Relaxed structures: Fm-3m TiN(100) on P4/nmm ThOTe(001)

2 cells of TiN(100) on 1 of ThOTe(001), with [010] along [100]; the film is strained by −2.4% and −2.4% in the plane and +1.0% along its normal. The learned potential PET-MAD placed the film on the substrate, for up to three pairs of terminations. DFT then relaxed up to 6 Å on each side of the interface, with the rest of the substrate held and the rest of the film rigid, and the same atoms of each slab alone.

The interface (12 N, 6 O, 6 Te, 6 Th and 12 Ti atoms), relaxed in r2SCAN+rVV10:
42
Lattice="4.1307 0 0 0 4.1307 0 0 0 48" pbc="T T F"
Te 2.063 0 6.736
Th 4.127 2.065 8.287
O 2.065 2.066 9.529
O 0 4.13 9.528
Th 2.063 0.001 10.796
Te 0 2.065 12.264
Te 2.065 0 14.392
Th 0 2.065 15.88
O 0 0 17.161
O 2.065 2.065 17.161
Th 2.065 0 18.442
Te 0 2.065 19.93
Te 2.065 0 22.058
Th 4.13 2.066 23.458
O 4.13 0.001 24.807
O 2.065 2.066 24.807
Th 2.064 0.001 26.002
Te 4.129 2.067 27.639
N 4.122 0.007 30.564
N 2.056 2.073 30.564
Ti 4.122 2.073 30.601
Ti 2.056 0.007 30.676
N 2.056 0.008 32.654
Ti 4.121 0.007 32.736
Ti 2.056 2.073 32.736
N 4.121 2.073 32.669
Ti 2.056 0.008 34.799
Ti 4.121 2.073 34.795
N 4.121 0.008 34.874
N 2.056 2.073 34.874
N 2.057 0.007 36.956
Ti 4.121 0.008 36.989
Ti 2.056 2.074 36.989
N 4.122 2.073 36.956
Ti 2.053 0.006 39.081
N 4.12 0.005 39.104
N 2.054 2.071 39.104
Ti 4.118 2.071 39.081
Ti 4.12 0.005 41.108
Ti 2.055 2.071 41.108
N 2.055 0.007 41.319
N 4.121 2.073 41.319

The slab of P4/nmm ThOTe(001) alone (6 O, 6 Te and 6 Th atoms), relaxed in r2SCAN+rVV10:
18
Lattice="4.1307 0 0 0 4.1307 0 0 0 34.56" pbc="T T F"
Te 2.063 0 6.851
Th 4.127 2.065 8.402
O 2.065 2.066 9.645
O 0 4.13 9.643
Th 2.063 0.001 10.912
Te 0 2.065 12.38
Te 2.065 0 14.508
Th 0 2.065 15.996
O 0 0 17.277
O 2.065 2.065 17.277
Th 2.065 0 18.558
Te 0 2.065 20.046
Te 2.065 0 22.174
Th 0 2.065 23.662
O 0 0 24.935
O 2.066 2.065 24.935
Th 2.066 0 26.203
Te 0 2.065 27.791

The strained slab of Fm-3m TiN(100) alone (12 N and 12 Ti atoms), relaxed in r2SCAN+rVV10:
24
Lattice="4.1307 0 0 0 4.1307 0 0 0 24" pbc="T T F"
N 4.118 0.013 6.606
N 2.053 2.078 6.606
Ti 2.053 0.013 6.786
Ti 4.118 2.078 6.786
N 2.053 0.013 8.768
N 4.118 2.078 8.768
Ti 4.118 0.013 8.851
Ti 2.053 2.078 8.851
Ti 2.053 0.013 10.897
Ti 4.119 2.079 10.897
N 4.119 0.013 10.972
N 2.053 2.079 10.972
N 2.054 0.013 13.052
Ti 4.119 0.014 13.085
Ti 2.053 2.079 13.085
N 4.119 2.078 13.052
Ti 2.05 0.011 15.177
N 4.117 0.011 15.199
N 2.052 2.076 15.199
Ti 4.116 2.076 15.177
Ti 4.118 0.011 17.203
Ti 2.052 2.076 17.203
N 2.053 0.013 17.415
N 4.118 2.078 17.415
